Relaxed structures from a DFT study of SiBrI adsorbed on Si-terminated TiSi(210) (axes b < c < a)

They can include metastable forms and reference structures, such as a clean host or a free molecule. Learned potentials proposed many of the starting structures, and made any amorphous part.

A slab (BrISi33Ti32), relaxed in rev-vdW-DF2 with the first 36 atoms held:
67
Lattice="10.9641 0 0 -4.5495 8.8918 0 0 0 25" pbc="T T F"
Si -0.157 1.901 6
Si 4.657 3.206 6
Si -2.432 6.347 6
Si 2.382 7.652 6
Ti 2.087 3.151 6.142
Ti 6.984 4.295 6.142
Ti -0.188 7.597 6.142
Ti 4.709 8.741 6.142
Ti 1.447 0.019 6.636
Ti 6.344 1.162 6.636
Ti -0.828 4.465 6.636
Ti 4.069 5.608 6.636
Si 3.774 1.107 6.778
Si 8.588 2.413 6.778
Si 1.499 5.553 6.778
Si 6.313 6.859 6.778
Si 8.401 0.67 8.426
Si 2.251 1.975 8.426
Si 6.126 5.116 8.426
Si -0.024 6.421 8.426
Ti -0.319 1.92 8.568
Ti 4.578 3.064 8.568
Ti -2.594 6.366 8.568
Ti 2.303 7.51 8.568
Ti 7.73 3.234 9.062
Ti 1.663 4.377 9.062
Ti 5.455 7.68 9.062
Ti -0.612 8.823 9.062
Si 6.182 1.181 9.204
Si -0.907 4.322 9.204
Si 3.907 5.627 9.204
Si -3.182 8.768 9.204
Si -0.155 0.744 10.852
Si 3.72 3.885 10.852
Si -2.43 5.19 10.852
Si 1.445 8.331 10.852
Ti 8.234 0.691 11.043
Ti 2.173 1.817 11.033
Ti 5.956 5.135 11.031
Ti -0.098 6.269 11.041
Ti 5.32 2.006 11.515
Ti -0.743 3.145 11.506
Ti 3.044 6.44 11.51
Ti -3.014 7.594 11.469
Si 7.623 3.134 11.625
Si 1.523 4.34 11.624
Si 5.348 7.564 11.656
Si -0.753 8.811 11.666
Ti -2.449 5.047 13.342
Ti -0.224 0.627 13.35
Ti 3.6 3.924 13.355
Ti 1.339 8.368 13.357
Si 1.329 2.708 13.502
Si 6.191 3.928 13.525
Si -0.895 7.152 13.515
Si 3.901 8.359 13.521
Ti 7.878 1.909 13.772
Ti 0.684 5.244 13.779
Ti 2.944 0.794 13.949
Ti 5.584 6.355 13.902
Si -3.153 7.51 13.994
Si 5.261 1.845 14.192
Si -0.913 3.185 14.171
Si 2.947 6.291 14.188
Si 0.367 0.045 15.672
Br 2.49 0.697 16.651
I 5.848 6.761 16.86

A slab (BrISi33Ti32), relaxed in rev-vdW-DF2 with the first 36 atoms held:
67
Lattice="10.9641 0 0 -4.5495 8.8918 0 0 0 25" pbc="T T F"
Si -0.157 1.901 6
Si 4.657 3.206 6
Si -2.432 6.347 6
Si 2.382 7.652 6
Ti 2.087 3.151 6.142
Ti 6.984 4.295 6.142
Ti -0.188 7.597 6.142
Ti 4.709 8.741 6.142
Ti 1.447 0.019 6.636
Ti 6.344 1.162 6.636
Ti -0.828 4.465 6.636
Ti 4.069 5.608 6.636
Si 3.774 1.107 6.778
Si 8.588 2.413 6.778
Si 1.499 5.553 6.778
Si 6.313 6.859 6.778
Si 8.401 0.67 8.426
Si 2.251 1.975 8.426
Si 6.126 5.116 8.426
Si -0.024 6.421 8.426
Ti -0.319 1.92 8.568
Ti 4.578 3.064 8.568
Ti -2.594 6.366 8.568
Ti 2.303 7.51 8.568
Ti 7.73 3.234 9.062
Ti 1.663 4.377 9.062
Ti 5.455 7.68 9.062
Ti -0.612 8.823 9.062
Si 6.182 1.181 9.204
Si -0.907 4.322 9.204
Si 3.907 5.627 9.204
Si -3.182 8.768 9.204
Si -0.155 0.744 10.852
Si 3.72 3.885 10.852
Si -2.43 5.19 10.852
Si 1.445 8.331 10.852
Ti 8.232 0.688 11.03
Ti 2.169 1.827 11.045
Ti 5.959 5.134 11.027
Ti -0.093 6.266 11.044
Ti 5.319 2.007 11.501
Ti -0.736 3.14 11.509
Ti 3.046 6.441 11.502
Ti -3.026 7.589 11.478
Si 7.629 3.127 11.617
Si 5.349 7.572 11.614
Si 1.519 4.351 11.68
Si -0.76 8.812 11.656
Ti -0.19 0.6 13.348
Ti -2.476 5.044 13.348
Ti 3.614 3.886 13.357
Si -0.987 7.127 13.422
Ti 1.326 8.344 13.366
Si 1.33 2.697 13.545
Si 6.197 3.909 13.507
Si 3.93 8.341 13.498
Ti 7.873 1.887 13.759
Ti 5.592 6.326 13.751
Ti 2.962 0.788 13.913
Ti 0.655 5.261 13.939
Si 3.008 6.25 14.148
Si -3.216 7.556 14.132
Si 5.26 1.849 14.154
Si -0.93 3.118 14.174
Si 0.557 7.929 15.653
Br 0.155 5.697 16.528
I 3.06 0.347 16.77

A slab (BrISi33Ti32), relaxed in rev-vdW-DF2 with the first 36 atoms held:
67
Lattice="10.9641 0 0 -4.5495 8.8918 0 0 0 25" pbc="T T F"
Si -0.157 1.901 6
Si 4.657 3.206 6
Si -2.432 6.347 6
Si 2.382 7.652 6
Ti 2.087 3.151 6.142
Ti 6.984 4.295 6.142
Ti -0.188 7.597 6.142
Ti 4.709 8.741 6.142
Ti 1.447 0.019 6.636
Ti 6.344 1.162 6.636
Ti -0.828 4.465 6.636
Ti 4.069 5.608 6.636
Si 3.774 1.107 6.778
Si 8.588 2.413 6.778
Si 1.499 5.553 6.778
Si 6.313 6.859 6.778
Si 8.401 0.67 8.426
Si 2.251 1.975 8.426
Si 6.126 5.116 8.426
Si -0.024 6.421 8.426
Ti -0.319 1.92 8.568
Ti 4.578 3.064 8.568
Ti -2.594 6.366 8.568
Ti 2.303 7.51 8.568
Ti 7.73 3.234 9.062
Ti 1.663 4.377 9.062
Ti 5.455 7.68 9.062
Ti -0.612 8.823 9.062
Si 6.182 1.181 9.204
Si -0.907 4.322 9.204
Si 3.907 5.627 9.204
Si -3.182 8.768 9.204
Si -0.155 0.744 10.852
Si 3.72 3.885 10.852
Si -2.43 5.19 10.852
Si 1.445 8.331 10.852
Ti 8.233 0.689 11.041
Ti 2.17 1.829 11.027
Ti 5.96 5.149 11.044
Ti -0.106 6.273 11.03
Ti 5.317 1.995 11.481
Ti -0.741 3.136 11.497
Ti 3.05 6.457 11.51
Ti -3.024 7.591 11.501
Si 1.517 4.357 11.616
Si -0.762 8.797 11.612
Si 7.634 3.119 11.658
Si 5.35 7.579 11.681
Ti 3.573 3.941 13.349
Ti 1.307 8.395 13.347
Ti -0.215 0.661 13.356
Si 6.134 3.925 13.425
Ti -2.488 5.083 13.368
Si 1.322 2.738 13.505
Si -0.966 7.197 13.499
Si 3.897 8.4 13.543
Ti 2.925 0.832 13.753
Ti 0.659 5.281 13.763
Ti 7.853 1.949 13.923
Ti 5.582 6.349 13.932
Si 5.179 1.869 14.133
Si -0.897 3.184 14.143
Si 2.913 6.324 14.17
Si -3.204 7.674 14.154
Si 7.745 4.624 15.659
Br 7.591 2.356 16.569
I 5.559 5.681 16.725

A slab (BrISi33Ti32), relaxed in rev-vdW-DF2 with the first 36 atoms held:
67
Lattice="10.9641 0 0 -4.5495 8.8918 0 0 0 25" pbc="T T F"
Si -0.157 1.901 6
Si 4.657 3.206 6
Si -2.432 6.347 6
Si 2.382 7.652 6
Ti 2.087 3.151 6.142
Ti 6.984 4.295 6.142
Ti -0.188 7.597 6.142
Ti 4.709 8.741 6.142
Ti 1.447 0.019 6.636
Ti 6.344 1.162 6.636
Ti -0.828 4.465 6.636
Ti 4.069 5.608 6.636
Si 3.774 1.107 6.778
Si 8.588 2.413 6.778
Si 1.499 5.553 6.778
Si 6.313 6.859 6.778
Si 8.401 0.67 8.426
Si 2.251 1.975 8.426
Si 6.126 5.116 8.426
Si -0.024 6.421 8.426
Ti -0.319 1.92 8.568
Ti 4.578 3.064 8.568
Ti -2.594 6.366 8.568
Ti 2.303 7.51 8.568
Ti 7.73 3.234 9.062
Ti 1.663 4.377 9.062
Ti 5.455 7.68 9.062
Ti -0.612 8.823 9.062
Si 6.182 1.181 9.204
Si -0.907 4.322 9.204
Si 3.907 5.627 9.204
Si -3.182 8.768 9.204
Si -0.155 0.744 10.852
Si 3.72 3.885 10.852
Si -2.43 5.19 10.852
Si 1.445 8.331 10.852
Ti 8.234 0.691 11.044
Ti 2.173 1.817 11.033
Ti 5.955 5.134 11.03
Ti -0.097 6.268 11.04
Ti 5.321 2.007 11.516
Ti -0.743 3.146 11.504
Ti 3.044 6.44 11.509
Ti -3.016 7.593 11.47
Si 7.623 3.135 11.627
Si 1.523 4.338 11.625
Si 5.349 7.563 11.657
Si -0.753 8.81 11.663
Ti -2.45 5.054 13.343
Ti -0.232 0.624 13.351
Ti 3.599 3.925 13.356
Ti 1.34 8.371 13.356
Si 1.329 2.705 13.509
Si 6.19 3.935 13.528
Si -0.889 7.152 13.513
Si 3.897 8.36 13.517
Ti 7.879 1.911 13.773
Ti 0.686 5.244 13.779
Ti 2.958 0.8 13.936
Ti 5.59 6.367 13.914
Si -3.142 7.522 13.995
Si 5.264 1.85 14.196
Si -0.913 3.186 14.169
Si 2.946 6.292 14.183
Si -4.322 8.825 15.673
Br 5.734 6.822 16.671
I 2.53 0.593 16.835
